Relaxed crystal structures

Ca2Ni3Si6 (Cmmm), relaxed in r2SCAN:
{"group": "Cmmm", "cell": {"a": 3.889, "b": 21.885, "c": 4.019}, "sites": [["Ca", "4j", 0, 0.3323, 0.5], ["Ni", "4i", 0, 0.1133, 0], ["Ni", "2c", 0.5, 0, 0.5], ["Si", "4i", 0, 0.2184, 0], ["Si", "4j", 0, 0.0594, 0.5], ["Si", "4i", 0, 0.4415, 0]]}

Y2Ni3Si6 (Cmmm), relaxed in r2SCAN:
{"group": "Cmmm", "cell": {"a": 3.943, "b": 21.407, "c": 3.962}, "sites": [["Y", "4j", 0, 0.3304, 0.5], ["Ni", "4i", 0, 0.1135, 0], ["Ni", "2c", 0.5, 0, 0.5], ["Si", "4i", 0, 0.2188, 0], ["Si", "4j", 0, 0.0596, 0.5], ["Si", "4i", 0, 0.4403, 0]]}

Ca3Ni4Si11 (Amm2), relaxed in r2SCAN:
{"group": "Amm2", "cell": {"a": 4.032, "b": 3.946, "c": 35.837}, "sites": [["Ca", "2b", 0.5, 0, 0.5487], ["Ca", "2b", 0.5, 0, 0.7464], ["Ca", "2b", 0.5, 0, 0.9506], ["Ni", "2a", 0, 0, 0.0835], ["Ni", "2a", 0, 0, 0.2111], ["Ni", "2b", 0.5, 0, 0.8466], ["Ni", "2a", 0, 0, 0.4165], ["Si", "2a", 0, 0, 0.0193], ["Si", "2b", 0.5, 0, 0.1146], ["Si", "2a", 0, 0, 0.6146], ["Si", "2b", 0.5, 0, 0.1803], ["Si", "2a", 0, 0, 0.6801], ["Si", "2a", 0, 0, 0.2736], ["Si", "2b", 0.5, 0, 0.3137], ["Si", "2a", 0, 0, 0.8144], ["Si", "2b", 0.5, 0, 0.3852], ["Si", "2a", 0, 0, 0.8849], ["Si", "2a", 0, 0, 0.4808]]}

CaNi2Si5 (P4mm), relaxed in r2SCAN:
{"group": "P4mm", "cell": {"a": 4.03, "c": 7.288}, "sites": [["Si", "1a", 0, 0, 0], ["Si", "2c", 0.5, 0, 0.1943], ["Ni", "1b", 0.5, 0.5, 0.3529], ["Si", "2c", 0.5, 0, 0.5409], ["Ni", "1a", 0, 0, 0.6911], ["Ca", "1b", 0.5, 0.5, 0.8632]]}

CaNiSi5 (P4mm), relaxed in r2SCAN:
{"group": "P4mm", "cell": {"a": 4.044, "c": 6.963}, "sites": [["Si", "1a", 0, 0, 0], ["Si", "2c", 0.5, 0, 0.1914], ["Si", "2c", 0.5, 0, 0.5277], ["Ni", "1a", 0, 0, 0.6781], ["Ca", "1b", 0.5, 0.5, 0.8565]]}

Ca4Ni5Si10 (Immm), relaxed in r2SCAN:
{"group": "Immm", "cell": {"a": 3.897, "b": 4.05, "c": 38.546}, "sites": [["Ca", "4i", 0, 0, 0.0948], ["Ca", "4j", 0.5, 0, 0.1882], ["Ni", "2a", 0, 0, 0], ["Ni", "4i", 0, 0, 0.4362], ["Ni", "4j", 0.5, 0, 0.2815], ["Si", "4j", 0.5, 0, 0.0337], ["Si", "4j", 0.5, 0, 0.467], ["Si", "4i", 0, 0, 0.3765], ["Si", "4j", 0.5, 0, 0.3409], ["Si", "4i", 0, 0, 0.2498]]}

Ca2Ni3Si8 (Amm2), relaxed in r2SCAN:
{"group": "Amm2", "cell": {"a": 3.879, "b": 3.966, "c": 26.61}, "sites": [["Ca", "2b", 0.5, 0, 0.5669], ["Ca", "2a", 0, 0, 0.4331], ["Ni", "2a", 0, 0, 0.1134], ["Ni", "2a", 0, 0, 0.2901], ["Ni", "2b", 0.5, 0, 0.8878], ["Si", "2a", 0, 0, 0.0269], ["Si", "2b", 0.5, 0, 0.1558], ["Si", "2a", 0, 0, 0.6556], ["Si", "2b", 0.5, 0, 0.2441], ["Si", "2a", 0, 0, 0.7443], ["Si", "2b", 0.5, 0, 0.3434], ["Si", "2a", 0, 0, 0.8429], ["Si", "2b", 0.5, 0, 0.9748]]}
